Relaxed crystal structures

Ca10AlTi8NbSi10O50 (P-1), relaxed in r2SCAN:
{"group": "P-1", "cell": {"a": 6.573, "b": 7.038, "c": 21.963, "alpha": 86.77, "beta": 81.62, "gamma": 66.2}, "sites": [["Ca", "2i", 0.0651, 0.2335, 0.8684], ["Ca", "2i", 0.1379, 0.7538, 0.732], ["Ca", "2i", 0.2657, 0.2498, 0.4681], ["Ca", "2i", 0.3326, 0.7467, 0.3317], ["Ca", "2i", 0.4754, 0.2343, 0.068], ["Al", "1a", 0, 0, 0], ["Ti", "2i", 0.2009, 0.0013, 0.6], ["Ti", "2i", 0.2008, 0.5014, 0.6002], ["Ti", "2i", 0.3975, -0.0039, 0.2004], ["Ti", "2i", 0.3975, 0.4965, 0.1991], ["Nb", "1c", 0, 0.5, 0], ["Si", "2i", 0.0668, 0.7552, 0.8727], ["Si", "2i", 0.1382, 0.2514, 0.7278], ["Si", "2i", 0.2636, 0.7497, 0.4724], ["Si", "2i", 0.3341, 0.2486, 0.3275], ["Si", "2i", 0.454, 0.7547, 0.072], ["O", "2i", 0.0139, 0.2451, 0.9728], ["O", "2i", 0.0553, 0.383, 0.0862], ["O", "2i", 0.0572, 0.1191, 0.6849], ["O", "2i", 0.0697, 0.5917, 0.2249], ["O", "2i", 0.0958, 0.0831, 0.1735], ["O", "2i", 0.1009, 0.9094, 0.4259], ["O", "2i", 0.1263, 0.409, 0.3742], ["O", "2i", 0.1433, 0.8842, 0.9171], ["O", "2i", 0.1414, 0.6171, 0.515], ["O", "2i", 0.1877, 0.751, 0.6282], ["O", "2i", 0.2153, 0.2505, 0.572], ["O", "2i", 0.2594, 0.3853, 0.6854], ["O", "2i", 0.2527, 0.1157, 0.2849], ["O", "2i", 0.275, 0.5966, 0.8259], ["O", "2i", 0.2932, 0.9134, 0.0261], ["O", "2i", 0.3016, 0.088, 0.7736], ["O", "2i", 0.3338, 0.4061, 0.9746], ["O", "2i", 0.3402, 0.6154, 0.1147], ["O", "2i", 0.344, 0.8832, 0.515], ["O", "2i", 0.3868, 0.7469, 0.2279], ["O", "2i", 0.4089, 0.2479, 0.1717], ["O", "2i", 0.4552, 0.3819, 0.2848], ["O", "2i", 0.4576, 0.1185, 0.8851], ["O", "2i", 0.4716, 0.5891, 0.4258], ["O", "2i", 0.4972, 0.0887, 0.3738]]}

Ca3Al2TiSi3O13F2 (P-1), relaxed in r2SCAN:
{"group": "P-1", "cell": {"a": 5.369, "b": 6.97, "c": 14.681, "alpha": 83.85, "beta": 87.11, "gamma": 75.56}, "sites": [["Ca", "2i", 0.1133, 0.4738, 0.7746], ["Ca", "2i", 0.2191, 0.1965, 0.5541], ["Ca", "2i", 0.4421, 0.142, 0.1128], ["Al", "2i", 0.3334, 0.1678, 0.335], ["Al", "2i", 0.3336, 0.6683, 0.3356], ["Ti", "1a", 0, 0, 0], ["Ti", "1c", 0, 0.5, 0], ["Si", "2i", 0.0882, 0.9767, 0.767], ["Si", "2i", 0.2476, 0.6871, 0.5611], ["Si", "2i", 0.4221, 0.6451, 0.1107], ["O", "2i", 0.004, 0.1853, 0.6998], ["O", "2i", 0.0421, 0.184, 0.4136], ["O", "2i", 0.0997, 0.2264, 0.0222], ["O", "2i", 0.1192, 0.0326, 0.8707], ["O", "2i", 0.1235, 0.1568, 0.2357], ["O", "2i", 0.2111, 0.5126, 0.1082], ["O", "2i", 0.2173, 0.6362, 0.4568], ["O", "2i", 0.2975, 0.4983, 0.914], ["O", "2i", 0.3285, 0.4791, 0.629], ["O", "2i", 0.3534, 0.8454, 0.039], ["O", "2i", 0.377, 0.8465, 0.7429], ["O", "2i", 0.4529, 0.7002, 0.2139], ["O", "2i", 0.4582, 0.8213, 0.5647], ["F", "2i", 0.2458, 0.4405, 0.3121], ["F", "2i", 0.4215, 0.8958, 0.3587]]}

Ca3Al2TiSi3O13F2 (Cc), relaxed in r2SCAN:
{"group": "Cc", "cell": {"a": 6.483, "b": 8.566, "c": 21.013, "beta": 114.57}, "sites": [["Ca", "4a", 0, 0.1614, 0.0833], ["Ca", "4a", 0.0133, 0.831, 0.2581], ["Ca", "4a", 0.0012, 0.1663, 0.4264], ["Al", "4a", 0.5009, -0.0058, 0.0071], ["Ti", "4a", 0.5045, -0.012, 0.1672], ["Al", "4a", 0.5069, 0.0009, 0.3422], ["Si", "4a", -0.0024, 0.8109, 0.0873], ["Si", "4a", 0.0133, 0.1818, 0.2626], ["Si", "4a", 0.0015, 0.8173, 0.4223], ["O", "4a", 0.5061, 0.9251, 0.0891], ["F", "4a", 0.4975, 0.0677, 0.2593], ["F", "4a", 0.5068, 0.9341, 0.425], ["O", "4a", 0.1881, 0.9287, 0.1431], ["O", "4a", 0.2018, 0.0594, 0.3128], ["O", "4a", 0.1976, 0.9341, 0.4751], ["O", "4a", 0.8091, 0.9297, 0.0338], ["O", "4a", 0.8154, 0.0662, 0.2092], ["O", "4a", 0.8085, 0.9388, 0.3718], ["O", "4a", 0.4, 0.2053, 0.1342], ["O", "4a", 0.4132, 0.7929, 0.3064], ["O", "4a", 0.4007, 0.2081, 0.467], ["O", "4a", 0.603, 0.2021, 0.0441], ["O", "4a", 0.6109, 0.7865, 0.2157], ["O", "4a", 0.5985, 0.208, 0.3766]]}

Ca2SnGeSi2O10 (P-1), relaxed in r2SCAN:
{"group": "P-1", "cell": {"a": 5.538, "b": 5.41, "c": 6.976, "alpha": 102.96, "beta": 104.65, "gamma": 106.13}, "sites": [["Ca", "2i", 0.1628, 0.832, 0.2273], ["Sn", "1h", 0.5, 0.5, 0.5], ["Ge", "1e", 0.5, 0.5, 0], ["Si", "2i", 0.1896, 0.8245, 0.7514], ["O", "2i", 0.5781, 0.4209, 0.7669], ["O", "2i", 0.2622, 0.1192, 0.925], ["O", "2i", 0.8899, 0.7659, 0.5985], ["O", "2i", 0.6119, 0.1749, 0.3863], ["O", "2i", 0.8074, 0.4026, 0.1265]]}
